Relaxed structures from a DFT study of interstitial O in a stack of amorphous Al2O3 between TaN(001) electrodes with 4.8 more O per nm²

They can include metastable forms and reference structures, such as a clean host or a free molecule. Learned potentials proposed many of the starting structures, and made any amorphous part.

A periodic cell (Al74N65O124Ta65), relaxed in r2SCAN:
328
Lattice="11.2093 0 0 0 11.2093 0 0.498 0.6534 28.3626" pbc="T T T"
N 5.526 7.922 0.009
N 9.899 8.809 0.021
N 0.654 0.152 0.098
Ta 2.854 0.569 0.088
N 9.182 1.952 0.132
N 2.354 2.759 0.116
N 6.648 3.657 0.094
N 10.834 4.51 0.097
N 3.892 5.356 0.085
N 8.272 6.15 0.051
Ta 7.693 8.359 0.093
Ta 0.941 9.133 0.121
N 3.11 9.628 0.107
Ta 5.273 10.136 0.102
N 7.484 10.586 0.104
Ta 9.68 10.978 0.189
N 5.953 5.825 2.012
Ta 1.28 7.227 2.049
Ta 4.912 0.894 2.135
N 0.291 2.355 2.095
N 4.559 3.111 2.051
N 1.733 5.023 2.121
Ta 5.806 7.942 2.146
Ta 0.367 0.238 2.218
N 2.664 0.64 2.227
N 7.066 1.522 2.214
Ta 8.127 6.219 2.248
N 10.368 6.622 2.217
N 3.53 7.451 2.226
Ta 10.114 8.846 2.174
Ta 7.231 10.47 2.235
Ta 9.301 1.894 2.308
Ta 2.411 2.888 2.307
Ta 6.551 3.788 2.284
N 8.726 4.066 2.269
Ta 10.913 4.373 2.293
Ta 3.873 5.245 2.278
Ta 3.008 9.549 2.278
N 7.996 8.4 2.364
N 0.935 9.378 2.428
N 5.11 9.939 2.419
N 9.412 10.92 2.391
Ta 2.699 0.758 4.317
Ta 11.2 2.282 4.313
Ta 4.276 3.216 4.277
Ta 6.209 5.75 4.263
N 1.394 6.977 4.27
N 6.454 3.504 4.426
N 10.798 4.494 4.416
Ta 1.874 4.849 4.356
N 8.367 6.364 4.449
N 5.586 7.866 4.383
N 9.99 8.845 4.436
N 3.172 9.835 4.431
N 7.566 10.48 4.388
N 0.638 0.114 4.481
N 4.811 1.04 4.451
Ta 6.948 1.319 4.47
N 8.996 2.035 4.468
N 4.012 5.448 4.468
Ta 3.424 7.611 4.498
Ta 7.691 8.386 4.51
Ta 9.68 11.083 4.526
N 2.108 2.758 4.583
Ta 8.561 4.207 4.576
Ta 10.51 6.705 4.613
Ta 1.048 9.145 4.622
Ta 5.346 10.069 4.619
N 4.511 3.166 6.467
N 2.625 0.607 6.649
N 7.065 1.547 6.578
Ta 9.29 1.743 6.634
N 0.127 2.459 6.586
Ta 6.663 3.782 6.561
Ta 10.85 4.626 6.569
N 1.754 5.022 6.587
Ta 3.905 5.161 6.646
N 6.024 5.841 6.571
Ta 8.176 6.084 6.633
Ta 1.226 7.143 6.574
Ta 5.652 8.01 6.639
Ta 10.117 8.742 6.621
Ta 2.987 9.567 6.576
Ta 7.2 10.515 6.565
N 9.386 10.774 6.636
Ta 0.356 0.251 6.683
N 8.823 3.926 6.722
N 3.466 7.408 6.697
N 7.866 8.349 6.723
Ta 4.858 1.115 6.797
Ta 2.284 2.845 6.785
N 5.044 10.138 6.846
N 10.273 6.655 6.859
N 0.914 9.348 6.855
Ta 6.833 1.448 8.748
N 10.847 4.508 8.739
N 7.348 10.535 8.73
N 9.111 1.898 8.755
Ta 4.343 3.176 8.763
N 6.493 3.637 8.782
Ta 1.79 4.747 8.807
N 4.047 5.34 8.775
N 1.347 7.023 8.757
N 9.958 8.804 8.809
N 3.031 9.611 8.776
Ta 9.681 11.04 8.755
Ta 11.331 2.378 8.947
Ta 8.617 4.052 8.899
N 8.169 6.228 8.857
Ta 3.543 7.504 8.942
N 5.678 7.778 8.936
N 0.515 11.365 8.892
Ta 2.512 0.678 8.954
N 4.705 0.932 8.977
N 2.226 2.715 9.022
Ta 7.713 8.422 9.035
Ta 5.23 9.943 8.977
Ta 10.467 6.703 9.088
Ta 0.908 9.112 9.145
Ta 6.146 5.627 9.391
O 8.845 3.994 10.749
O 3.394 7.245 10.735
O 6.629 1.356 10.751
O 11.25 2.293 10.807
O 4.254 2.967 10.816
O 2.801 0.637 10.856
O 1.785 4.825 10.89
O 10.603 6.422 10.921
O 7.97 8.751 10.852
O 0.872 9.199 10.93
O 5.015 10.248 10.903
O 9.695 11.122 10.852
Al 4.72 1.116 10.974
O 6.163 5.346 11.17
Al 2.921 3.698 11.78
Al 8.88 9.884 11.846
Al 10.627 1.069 11.874
Al 0.693 5.829 11.945
Al 7.661 1.613 12.16
Al 9.585 3.899 12.324
Al 3.318 6.819 12.44
Al 4.304 9.68 12.435
O 9.341 2.138 12.583
O 4.479 0.941 12.728
O 1.556 7.204 12.704
Al 0.933 9.141 12.744
Al 2.47 0.705 12.754
O 2.208 2.506 12.804
O 6.589 2.895 12.839
Al 6.667 4.801 12.846
O 3.504 5.07 12.83
O 4.594 7.937 12.844
O 10.174 9.18 12.798
O 2.618 9.961 12.758
O 7.89 11.121 12.751
O 0.568 11.465 12.95
O 11.178 4.503 12.967
O 8.437 4.846 13.239
O 6.987 6.91 13.251
Al 5.433 1.963 13.849
Al 6.075 8.318 13.866
O 5.188 9.971 13.979
Al 8.401 6.383 14.115
O 5.718 4.857 14.342
O 7.88 9.1 14.444
Al 0.599 3.671 14.481
O 9.97 7.086 14.489
Al 3.929 4.562 14.551
Al 9.938 8.991 14.58
O 0.614 9.25 14.637
Al 7.891 10.976 14.553
O 2.643 0.413 14.721
O 6.633 1.068 14.813
O 4.206 2.757 14.78
Al 0.395 11.472 14.845
O 9.704 11.064 14.91
O 0.721 2.026 14.968
O 2.197 4.134 15.147
Al 3.875 10.357 15.194
Al 2.579 2.174 15.411
O 3.895 6.158 15.465
O 10.523 4.295 15.617
Al 5.936 6.069 15.624
O 5.856 7.984 15.599
Al 10.741 6.052 15.74
O 7.727 6.197 15.707
O 1.211 6.539 15.775
O 3.19 8.829 15.805
Al 1.511 8.321 15.911
Al 7.595 8.792 16.277
O 9.544 9.061 16.415
O 7.572 10.643 16.448
Al 6.271 0.686 16.539
O 4.735 11.038 16.583
O 0.345 11.162 16.622
Al 2.538 5.408 16.656
Al 4.335 7.667 16.772
Al 9.719 11.13 16.903
Al 9.62 3.508 17.026
O 9.581 1.762 17.178
O 2.529 1.903 17.166
O 7.983 4.151 17.189
O 9.887 6.396 17.214
O 3.932 4.308 17.286
O 5.603 6.253 17.331
O 0.757 8.436 17.509
O 6.197 1.913 17.643
Al 8.086 5.984 17.559
O 1.513 4.372 17.749
O 7.645 7.792 17.707
Al 10.24 8.047 17.705
Al 1.512 0.56 17.847
O 2.999 6.915 17.834
O 4.953 8.839 18.038
O 2.544 10.463 18.305
Al 4.248 10.464 18.265
Al 6.987 3.192 18.403
Al 2.938 3.268 18.386
Al 4.728 5.346 18.632
O 10.206 3.985 18.687
O 9.493 10.993 18.728
Al 1.765 7.751 18.845
Al 6.325 8.068 18.884
O 0.468 1.397 19.013
Al 9.816 1.607 19.071
Al 0.504 4.79 19.063
O 5.935 4.231 19.34
O 8.079 5.654 19.334
O 9.871 8.337 19.329
O 0.55 6.5 19.37
O 8.275 2.623 19.484
O 3.373 4.644 19.655
O 5.564 6.766 19.736
O 7.211 9.365 19.662
O 5.011 11.198 19.676
O 2.905 2.011 19.872
Al 8.957 9.759 19.993
Al 8.96 4.276 20.115
Al 1.106 2.097 20.514
O 0.987 3.901 20.524
O 1.521 8.474 20.451
Al 6.592 5.568 20.577
Al 10.98 7.692 20.609
Al 6.41 10.586 20.723
O 10.18 2.038 20.87
Al 4.225 1.17 20.959
O 8.157 11.065 21.06
Al 3.595 4.354 21.345
O 10.048 5.321 21.284
O 7.621 4.342 21.432
O 9.928 9.037 21.518
O 5.821 0.686 21.838
Al 8.883 1.255 21.758
O 4.936 5.445 21.756
O 7.667 6.875 21.832
O 5.869 9.197 21.853
O 4.161 2.788 22.04
Al 0.58 4.947 21.951
O 3.459 11.04 21.978
O 1.301 1.403 22.145
O 0.537 6.88 22.121
Al 1.749 8.208 22.271
O 2.346 5.017 22.54
Al 9.026 6.059 22.575
O 3.515 8.161 22.589
O 1.041 9.819 22.728
Al 6.851 8.051 22.804
Al 4.445 9.758 22.772
Al 10.482 9.983 22.836
O 7.746 2.05 22.902
Al 4.337 6.598 22.918
O 10.061 11.679 22.891
O 11.225 3.615 23.044
Al 7.456 3.77 23.043
Al 2.043 11.231 22.99
Al 11.138 1.87 23.252
Al 6.501 0.799 23.462
O 8.764 4.72 23.742
Al 4.528 3.035 23.766
O 5.811 7.032 23.805
O 9.742 7.116 23.914
O 5.984 4.101 23.962
O 7.778 8.846 24.053
O 5.587 10.346 24.078
O 5.136 1.536 24.408
O 3.874 5.736 24.409
O 1.603 7.822 24.371
O 3.166 10.34 24.388
O 1.075 0.812 24.549
O 2.89 3.199 24.54
Al 2.295 4.936 24.465
Al 10.255 4.123 24.562
O 10.365 9.645 24.591
O 9.998 2.361 24.66
O 0.492 5.281 24.678
Al 11.33 6.97 24.705
O 7.747 11.449 24.692
Al 5.558 5.563 25.009
Al 9.167 8.377 25.098
Al 2.494 8.958 25.339
Al 6.973 9.946 25.261
Al 4.507 11.32 25.3
Al 8.886 1.312 25.468
Al 2.08 2.001 25.519
Al 11.314 10.771 25.555
O 5.026 4.197 26.334
O 9.546 4.585 26.262
O 2.311 5.334 26.335
O 6.521 6.333 26.318
O 10.583 7.519 26.279
O 3.794 8.331 26.338
O 3.303 1.06 26.376
O 8.143 9.088 26.433
O 1.359 9.87 26.392
O 7.773 2.21 26.481
O 0.884 2.831 26.456
O 5.729 10.672 26.467
O 10.096 11.623 26.471
Ta 9.303 4.667 28.018
Ta 4.947 3.887 28.093
Ta 2.277 5.51 28.092
Ta 6.673 6.485 28.136
Ta 10.899 7.451 28.238
N 1.804 7.598 28.207
Ta 3.914 8.161 28.195
N 5.41 1.769 28.258
Ta 7.455 2.112 28.282
Ta 0.576 2.946 28.285

A periodic cell (Al74N65O124Ta65), relaxed in r2SCAN:
328
Lattice="11.2093 0 0 0 11.2093 0 0.498 0.6534 28.3626" pbc="T T T"
N 8.272 6.138 0.045
N 5.528 7.927 0.034
N 9.902 8.826 0.005
N 0.648 0.158 0.093
Ta 2.853 0.547 0.114
N 9.172 1.945 0.136
N 2.34 2.771 0.108
N 6.642 3.662 0.096
N 10.812 4.521 0.079
N 3.876 5.362 0.076
Ta 7.709 8.35 0.1
Ta 0.95 9.144 0.108
N 3.106 9.624 0.065
Ta 5.277 10.132 0.121
N 7.481 10.593 0.111
Ta 9.675 10.959 0.207
N 4.545 3.124 2.035
N 5.939 5.822 2.012
Ta 1.287 7.208 2.005
Ta 4.879 0.917 2.138
N 0.292 2.338 2.102
N 1.712 5.035 2.091
Ta 0.356 0.216 2.213
N 2.636 0.674 2.24
N 7.049 1.526 2.212
Ta 8.124 6.231 2.24
N 10.357 6.639 2.236
N 3.52 7.484 2.248
Ta 5.799 7.938 2.168
Ta 10.102 8.881 2.171
Ta 3.032 9.62 2.249
Ta 7.224 10.471 2.237
Ta 9.299 1.918 2.312
Ta 2.39 2.915 2.302
Ta 6.544 3.8 2.287
N 8.709 4.076 2.266
Ta 10.891 4.376 2.289
Ta 3.855 5.258 2.274
N 7.993 8.412 2.361
N 0.953 9.36 2.424
N 5.115 9.95 2.437
N 9.395 10.952 2.404
Ta 2.688 0.754 4.32
Ta 11.2 2.311 4.315
Ta 4.271 3.239 4.259
Ta 1.853 4.869 4.335
Ta 6.196 5.761 4.269
N 1.378 7 4.263
N 6.444 3.513 4.435
N 10.779 4.519 4.419
N 5.583 7.883 4.416
N 9.994 8.862 4.434
N 3.181 9.844 4.429
N 7.574 10.49 4.389
N 0.625 0.131 4.486
N 4.797 1.056 4.467
Ta 6.93 1.324 4.465
N 8.986 2.047 4.465
N 3.996 5.463 4.47
N 8.348 6.372 4.465
Ta 3.411 7.63 4.521
Ta 7.686 8.401 4.494
Ta 9.675 11.103 4.537
N 2.118 2.77 4.595
Ta 8.541 4.217 4.577
Ta 10.494 6.722 4.63
Ta 1.057 9.157 4.622
Ta 5.353 10.094 4.621
N 4.482 3.192 6.472
N 7.042 1.546 6.578
Ta 9.283 1.757 6.633
N 11.32 2.49 6.575
Ta 6.644 3.787 6.58
Ta 10.859 4.64 6.589
N 1.758 5.03 6.568
N 6.007 5.86 6.574
Ta 1.197 7.143 6.59
Ta 10.112 8.745 6.615
Ta 2.987 9.583 6.584
Ta 7.193 10.516 6.559
N 9.385 10.784 6.645
Ta 0.352 0.28 6.707
N 2.609 0.62 6.67
N 8.82 3.933 6.706
Ta 3.896 5.183 6.657
Ta 8.152 6.082 6.653
N 3.442 7.412 6.705
Ta 5.623 8.034 6.675
N 7.854 8.352 6.715
Ta 4.829 1.152 6.834
Ta 2.266 2.848 6.801
N 5.033 10.185 6.838
N 10.241 6.66 6.863
N 0.907 9.366 6.852
N 9.097 1.9 8.748
N 10.821 4.52 8.749
N 7.333 10.557 8.731
Ta 6.812 1.462 8.753
Ta 4.329 3.18 8.783
N 6.458 3.629 8.811
Ta 1.774 4.774 8.795
N 4.04 5.354 8.78
N 1.339 7.031 8.767
N 9.941 8.824 8.81
N 3.011 9.643 8.788
Ta 9.672 11.048 8.751
Ta 11.325 2.389 8.926
Ta 8.58 4.065 8.867
N 8.15 6.245 8.873
Ta 3.557 7.542 8.915
N 0.498 11.368 8.924
Ta 2.481 0.714 8.961
N 4.68 0.943 9.016
N 2.215 2.754 9.05
N 5.675 7.783 8.963
Ta 7.682 8.445 9.015
Ta 5.205 9.954 8.969
Ta 10.448 6.726 9.066
Ta 0.89 9.121 9.131
Ta 6.144 5.62 9.39
O 8.765 3.932 10.745
O 3.403 7.305 10.736
O 6.613 1.345 10.776
O 11.233 2.344 10.822
O 7.965 8.77 10.844
O 2.764 0.699 10.914
O 4.226 2.972 10.873
O 1.793 4.871 10.898
O 10.556 6.442 10.921
O 0.865 9.218 10.931
O 4.983 10.264 10.942
O 9.679 11.15 10.871
Al 4.698 1.099 10.997
O 6.152 5.327 11.18
Al 2.888 3.726 11.781
Al 8.88 9.884 11.826
Al 10.643 1.086 11.856
Al 0.664 5.864 11.904
Al 7.705 1.589 12.128
Al 9.611 3.883 12.257
Al 3.297 6.818 12.393
Al 4.28 9.646 12.444
O 9.364 2.131 12.617
O 1.538 7.221 12.707
Al 0.944 9.115 12.716
Al 2.459 0.731 12.766
O 4.443 0.976 12.781
Al 6.705 4.686 12.774
O 10.172 9.196 12.806
O 2.607 9.976 12.807
O 7.9 11.109 12.784
O 2.104 2.62 12.923
O 6.63 2.833 12.885
O 11.188 4.519 12.924
O 3.475 5.089 12.861
O 4.539 7.916 12.94
O 0.576 0.317 12.992
O 8.455 4.855 13.178
O 7.033 7.022 13.209
Al 5.466 1.928 13.89
Al 6.053 8.295 13.902
Al 8.444 6.417 13.994
O 5.203 9.953 14.013
Al 0.767 3.557 14.275
O 5.745 4.877 14.261
O 10.032 7.074 14.443
Al 3.971 4.562 14.527
O 7.894 9.102 14.525
Al 9.952 8.965 14.569
O 0.609 9.266 14.645
Al 7.915 10.962 14.567
O 2.697 0.435 14.78
O 4.252 2.764 14.83
O 6.668 1.039 14.893
Al 0.409 11.464 14.874
O 9.728 11.029 14.96
O 0.771 2.001 15.07
O 2.257 4.137 15.172
Al 3.928 10.409 15.214
Al 2.618 2.166 15.486
O 10.651 4.216 15.539
Al 6.038 5.993 15.599
O 4.012 6.127 15.596
O 7.82 6.244 15.611
Al 10.786 5.972 15.652
O 5.838 7.875 15.673
O 1.256 6.535 15.784
O 3.159 8.883 15.796
Al 1.483 8.333 15.892
Al 7.673 8.745 16.309
O 9.597 8.99 16.461
O 7.655 10.619 16.539
Al 6.367 0.711 16.633
Al 2.525 5.351 16.644
O 4.829 11.02 16.65
Al 4.24 7.738 16.65
O 0.374 11.107 16.676
Al 9.771 3.421 16.938
Al 9.718 10.991 16.894
O 8.148 4.04 17.008
O 9.677 1.674 17.23
O 2.528 1.871 17.248
O 5.688 2.349 17.188
O 9.933 6.309 17.16
O 3.904 4.297 17.333
O 6.11 5.448 17.279
Al 8.099 5.894 17.446
O 0.832 8.383 17.539
O 7.597 7.68 17.692
Al 10.328 7.924 17.715
O 1.501 4.318 17.758
Al 1.546 0.488 17.892
Al 6.628 3.718 17.877
O 3.125 6.849 17.865
O 6.88 1.752 18.018
O 4.96 8.759 18.01
O 2.602 10.423 18.347
Al 4.301 10.409 18.293
Al 2.951 3.259 18.412
O 10.189 3.865 18.672
Al 4.663 5.327 18.661
O 9.577 10.892 18.751
Al 1.832 7.666 18.867
Al 6.349 8.052 18.88
Al 10.001 1.439 18.982
Al 0.475 4.715 19.062
O 0.558 1.282 19.231
O 8.049 5.411 19.234
O 0.577 6.432 19.336
O 9.862 8.214 19.319
O 5.815 4.094 19.398
O 5.596 6.66 19.559
O 3.305 4.647 19.699
O 7.243 9.305 19.657
O 5.087 11.152 19.679
O 3.084 2.001 19.87
Al 8.997 9.667 20.008
Al 9.017 4.213 20.173
O 9.22 2.288 20.363
O 1.559 8.409 20.447
O 0.931 3.785 20.52
Al 6.577 5.445 20.527
Al 1.445 2.078 20.553
Al 11.029 7.64 20.595
Al 6.443 10.504 20.753
Al 4.364 1.157 21.006
O 8.174 10.965 21.069
O 10.054 5.305 21.255
O 7.597 4.218 21.371
Al 3.653 4.346 21.376
O 9.991 9.019 21.478
Al 8.711 1.261 21.715
O 4.968 5.487 21.703
O 5.918 0.658 21.841
O 7.681 6.823 21.798
O 5.869 9.136 21.852
Al 0.597 4.9 21.97
O 3.527 11.049 21.986
O 4.226 2.783 22.068
O 0.565 6.818 22.077
O 1.375 1.423 22.164
Al 1.743 8.173 22.325
O 10.149 0.591 22.548
O 2.352 4.928 22.524
Al 9.081 6.094 22.58
O 3.523 8.132 22.586
O 1.068 9.839 22.666
Al 10.513 10.059 22.748
Al 6.877 8 22.818
Al 4.454 9.719 22.808
O 7.716 2.05 22.948
Al 4.371 6.59 22.931
O 11.137 3.552 22.97
Al 7.442 3.777 23.041
Al 2.101 11.212 23.012
Al 11.183 1.845 23.312
Al 6.502 0.773 23.52
O 8.769 4.728 23.693
Al 4.535 3.027 23.83
O 5.83 7.002 23.812
O 9.793 7.149 23.871
O 5.982 4.108 23.96
O 7.794 8.818 24.048
O 5.605 10.33 24.075
O 1.575 7.824 24.324
O 5.13 1.508 24.422
O 3.876 5.697 24.375
O 3.173 10.303 24.362
O 1.066 0.803 24.533
O 2.875 3.166 24.545
Al 2.297 4.905 24.502
O 10.326 9.767 24.495
O 9.978 2.3 24.638
Al 10.222 4.081 24.56
O 0.478 5.238 24.583
O 7.784 11.42 24.682
Al 11.331 6.932 24.757
Al 5.545 5.541 25.067
Al 9.218 8.406 25.099
Al 6.993 9.92 25.282
Al 4.507 11.289 25.337
Al 2.488 8.924 25.353
Al 8.866 1.301 25.529
Al 2.074 1.988 25.568
Al 11.299 10.769 25.568
O 9.542 4.562 26.228
O 10.562 7.562 26.239
O 5.003 4.19 26.328
O 2.271 5.354 26.313
O 6.518 6.341 26.326
O 3.8 8.316 26.315
O 3.296 1.023 26.363
O 0.858 2.831 26.448
O 8.175 9.103 26.425
O 1.347 9.862 26.36
O 7.742 2.214 26.484
O 5.753 10.657 26.463
O 10.095 11.622 26.482
Ta 9.301 4.652 28.001
Ta 4.921 3.896 28.113
Ta 2.254 5.529 28.095
N 1.778 7.625 28.123
Ta 6.684 6.514 28.153
Ta 3.852 8.156 28.217
N 5.386 1.765 28.25
Ta 7.42 2.12 28.305
Ta 0.566 2.982 28.305
Ta 10.902 7.464 28.311

A periodic cell (Al74N65O124Ta65), relaxed in r2SCAN:
328
Lattice="11.2093 0 0 0 11.2093 0 0.498 0.6534 28.3626" pbc="T T T"
N 8.287 6.16 0.041
N 9.888 8.838 0.014
N 0.657 0.17 0.098
Ta 2.859 0.579 0.071
N 9.193 1.963 0.133
N 2.356 2.763 0.124
N 6.655 3.666 0.092
N 10.845 4.526 0.1
N 3.909 5.361 0.1
Ta 7.698 8.373 0.089
Ta 0.924 9.146 0.135
N 3.106 9.627 0.103
Ta 5.263 10.159 0.1
N 7.486 10.602 0.09
Ta 9.686 11.002 0.168
N 5.963 5.836 2.016
Ta 4.925 0.901 2.136
N 0.288 2.372 2.089
N 4.562 3.113 2.058
N 1.743 5.028 2.144
Ta 1.274 7.247 2.088
Ta 5.811 7.954 2.142
Ta 0.379 0.26 2.226
N 2.675 0.64 2.212
N 7.074 1.53 2.201
Ta 8.134 6.237 2.242
N 10.38 6.624 2.222
N 3.528 7.449 2.219
Ta 10.122 8.841 2.17
Ta 7.234 10.476 2.219
Ta 9.302 1.901 2.311
Ta 2.415 2.884 2.315
Ta 6.554 3.792 2.285
N 8.73 4.077 2.267
Ta 10.914 4.382 2.295
Ta 3.887 5.243 2.291
Ta 3.003 9.547 2.268
N 7.996 8.411 2.371
N 0.931 9.396 2.442
N 5.11 9.948 2.419
N 9.424 10.918 2.368
Ta 2.687 0.751 4.301
Ta 11.202 2.283 4.317
Ta 4.276 3.218 4.287
Ta 6.213 5.751 4.263
N 1.406 6.972 4.289
N 6.454 3.507 4.428
N 10.801 4.493 4.418
Ta 1.883 4.843 4.369
N 8.365 6.371 4.445
N 5.592 7.871 4.376
N 9.988 8.848 4.436
N 3.169 9.837 4.43
N 7.558 10.489 4.377
N 0.633 0.113 4.5
N 4.804 1.043 4.455
Ta 6.95 1.325 4.467
N 8.995 2.044 4.469
N 4.016 5.453 4.478
Ta 3.431 7.617 4.505
Ta 7.693 8.398 4.521
Ta 9.678 11.089 4.506
N 2.11 2.75 4.59
Ta 8.559 4.212 4.576
Ta 10.511 6.707 4.608
Ta 1.048 9.151 4.631
Ta 5.341 10.074 4.626
N 4.511 3.156 6.479
N 7.064 1.554 6.576
Ta 9.29 1.744 6.632
N 0.123 2.463 6.587
Ta 6.66 3.781 6.562
Ta 10.85 4.627 6.573
N 1.75 5.024 6.592
N 6.021 5.84 6.578
Ta 8.173 6.086 6.633
Ta 1.224 7.145 6.574
Ta 5.655 8.005 6.638
Ta 10.118 8.75 6.624
Ta 2.982 9.572 6.581
Ta 7.2 10.528 6.565
N 9.385 10.778 6.622
Ta 0.357 0.255 6.7
N 2.627 0.606 6.661
N 8.821 3.928 6.718
Ta 3.901 5.155 6.653
N 3.467 7.409 6.699
N 7.864 8.353 6.726
Ta 4.863 1.101 6.808
Ta 2.281 2.841 6.791
N 10.271 6.659 6.856
N 0.913 9.349 6.86
N 5.045 10.124 6.858
N 9.106 1.894 8.75
N 10.845 4.507 8.742
N 7.349 10.532 8.733
Ta 6.824 1.437 8.751
Ta 4.341 3.171 8.774
N 6.491 3.625 8.784
Ta 1.791 4.745 8.808
N 4.045 5.335 8.784
N 1.347 7.02 8.76
N 9.954 8.805 8.812
N 3.03 9.611 8.783
Ta 9.681 11.036 8.75
Ta 11.328 2.37 8.944
Ta 8.615 4.053 8.892
N 8.17 6.226 8.857
Ta 3.543 7.505 8.936
N 5.674 7.774 8.931
N 0.513 11.357 8.911
Ta 2.504 0.678 8.959
N 4.697 0.928 8.993
N 2.224 2.715 9.031
Ta 7.706 8.417 9.028
Ta 5.231 9.943 8.987
Ta 10.463 6.703 9.082
Ta 0.906 9.108 9.146
Ta 6.143 5.613 9.388
O 8.836 3.968 10.742
O 3.399 7.25 10.736
O 6.619 1.341 10.762
O 11.239 2.295 10.814
O 4.242 2.961 10.839
O 7.961 8.734 10.85
O 2.793 0.644 10.877
O 1.794 4.831 10.9
O 10.592 6.42 10.919
O 0.875 9.195 10.934
O 5.006 10.232 10.921
O 9.685 11.114 10.854
Al 4.709 1.107 10.99
O 6.155 5.321 11.168
Al 2.912 3.697 11.798
Al 8.875 9.866 11.835
Al 10.626 1.054 11.866
Al 0.68 5.825 11.937
Al 7.661 1.584 12.163
Al 9.594 3.867 12.303
Al 3.304 6.796 12.426
Al 4.3 9.647 12.447
O 9.338 2.111 12.589
O 1.547 7.197 12.703
Al 0.935 9.118 12.739
Al 2.461 0.704 12.757
O 4.465 0.931 12.753
O 2.178 2.522 12.844
Al 6.67 4.768 12.835
O 10.165 9.156 12.79
O 2.619 9.95 12.783
O 7.879 11.088 12.759
O 6.594 2.858 12.863
O 11.18 4.486 12.949
O 3.486 5.062 12.87
O 4.574 7.904 12.876
O 0.564 11.459 12.957
O 8.443 4.82 13.209
O 6.976 6.875 13.247
Al 5.435 1.938 13.875
Al 6.06 8.261 13.893
O 5.183 9.926 14.005
Al 8.423 6.361 14.071
O 5.713 4.821 14.328
Al 0.64 3.63 14.427
O 9.995 7.057 14.466
O 7.846 9.042 14.451
Al 3.938 4.534 14.584
Al 9.936 8.952 14.566
O 0.599 9.24 14.637
Al 7.865 10.918 14.552
O 2.625 0.404 14.738
O 6.619 1.016 14.841
O 4.205 2.723 14.819
O 9.692 10.989 14.909
Al 0.4 11.444 14.852
O 0.718 2.001 14.994
O 2.208 4.12 15.17
Al 3.853 10.357 15.18
Al 2.567 2.151 15.446
O 10.552 4.244 15.582
Al 6.001 5.984 15.633
O 3.958 6.139 15.557
O 5.84 7.888 15.648
Al 10.726 6.003 15.734
O 7.792 6.158 15.667
O 1.204 6.508 15.768
O 3.133 8.834 15.773
Al 1.455 8.296 15.919
Al 7.612 8.702 16.282
O 9.534 8.981 16.411
O 7.574 10.569 16.456
Al 6.271 0.616 16.563
O 4.717 10.988 16.598
O 0.333 11.127 16.64
Al 2.534 5.4 16.681
Al 4.238 7.702 16.685
Al 9.695 11.014 16.86
Al 9.658 3.456 16.974
O 9.592 1.693 17.1
O 2.47 1.88 17.208
O 8.018 3.997 17.208
O 9.874 6.271 17.231
O 3.942 4.275 17.27
O 5.984 5.815 17.348
O 0.695 8.382 17.511
Al 7.947 5.835 17.582
O 6.235 1.807 17.707
O 7.65 7.72 17.725
Al 10.175 7.93 17.722
O 1.519 4.36 17.77
O 2.98 6.93 17.797
Al 1.469 0.52 17.893
O 4.938 8.758 18.014
O 2.52 10.427 18.315
Al 4.227 10.403 18.275
Al 2.96 3.268 18.372
Al 7.055 3.072 18.473
Al 4.875 5.181 18.619
O 10.232 3.764 18.709
O 9.508 10.94 18.69
Al 1.725 7.724 18.841
Al 9.814 1.552 18.898
Al 6.33 8.028 18.884
Al 0.453 4.749 19.049
O 0.418 1.35 19.165
O 9.829 8.278 19.339
O 8.136 5.449 19.368
O 0.541 6.452 19.385
O 5.974 4.048 19.451
O 8.304 2.365 19.588
O 3.444 4.606 19.634
O 5.631 6.645 19.645
O 7.189 9.312 19.674
O 4.971 11.13 19.694
O 2.982 1.988 19.831
Al 8.94 9.729 19.991
Al 9.064 4.112 20.31
O 1.472 8.472 20.424
Al 1.32 2.151 20.476
O 1.018 3.914 20.523
Al 6.665 5.51 20.601
Al 10.932 7.644 20.631
Al 6.381 10.54 20.724
Al 4.268 1.167 20.983
O 8.11 11.08 20.964
O 9.906 2.612 21.302
Al 3.678 4.397 21.334
O 10.092 5.43 21.29
O 7.658 4.311 21.509
O 9.892 9.038 21.509
Al 8.631 1.398 21.597
O 5.829 0.679 21.825
O 4.993 5.489 21.757
O 7.649 6.867 21.843
Al 0.654 5.049 21.935
O 5.816 9.2 21.866
O 4.163 2.811 22.037
O 3.421 11.131 22.043
O 1.191 1.494 22.084
O 0.56 6.931 22.16
Al 1.727 8.292 22.25
O 2.436 5.13 22.496
O 9.961 0.544 22.644
Al 9.035 6.091 22.596
O 3.485 8.19 22.551
O 1.001 9.9 22.662
Al 10.834 2.135 22.828
Al 6.81 8.05 22.807
Al 4.393 9.788 22.824
Al 10.432 10.089 22.764
O 7.623 2.075 22.93
Al 4.269 6.605 22.908
Al 1.938 11.341 22.973
Al 7.47 3.799 23.139
O 11.381 3.798 23.118
Al 6.471 0.798 23.484
Al 4.527 3.062 23.775
O 8.804 4.761 23.777
O 5.75 7.068 23.81
O 9.745 7.171 23.91
O 5.967 4.15 23.992
O 7.749 8.859 24.042
O 5.607 10.391 24.068
O 5.112 1.557 24.414
O 3.841 5.78 24.436
O 1.591 7.916 24.354
O 3.224 10.292 24.411
O 9.972 2.406 24.495
O 2.887 3.231 24.528
Al 2.283 4.956 24.493
O 10.335 9.745 24.534
O 1.163 0.752 24.557
Al 10.325 4.173 24.593
Al 11.34 7.045 24.676
O 7.76 11.467 24.693
O 0.521 5.378 24.792
Al 5.524 5.617 25.017
Al 9.167 8.452 25.06
Al 6.974 9.974 25.261
Al 4.493 11.337 25.306
Al 8.927 1.349 25.4
Al 2.504 8.975 25.367
Al 2.054 2.009 25.471
Al 11.349 10.804 25.522
O 5.014 4.222 26.344
O 9.575 4.574 26.279
O 6.514 6.356 26.322
O 10.599 7.599 26.266
O 3.294 1.096 26.376
O 0.867 2.845 26.432
O 2.347 5.331 26.377
O 3.782 8.289 26.363
O 8.151 9.119 26.422
O 1.349 9.87 26.409
O 10.137 11.689 26.442
O 7.821 2.23 26.46
O 5.718 10.683 26.463
Ta 9.319 4.679 28.034
Ta 4.95 3.898 28.096
Ta 2.283 5.52 28.125
Ta 6.675 6.485 28.141
Ta 10.886 7.486 28.196
Ta 3.972 8.163 28.203
N 5.424 1.787 28.253
Ta 7.475 2.123 28.253
Ta 0.585 2.95 28.267
N 1.812 7.609 28.281
N 6.039 8.593 28.359
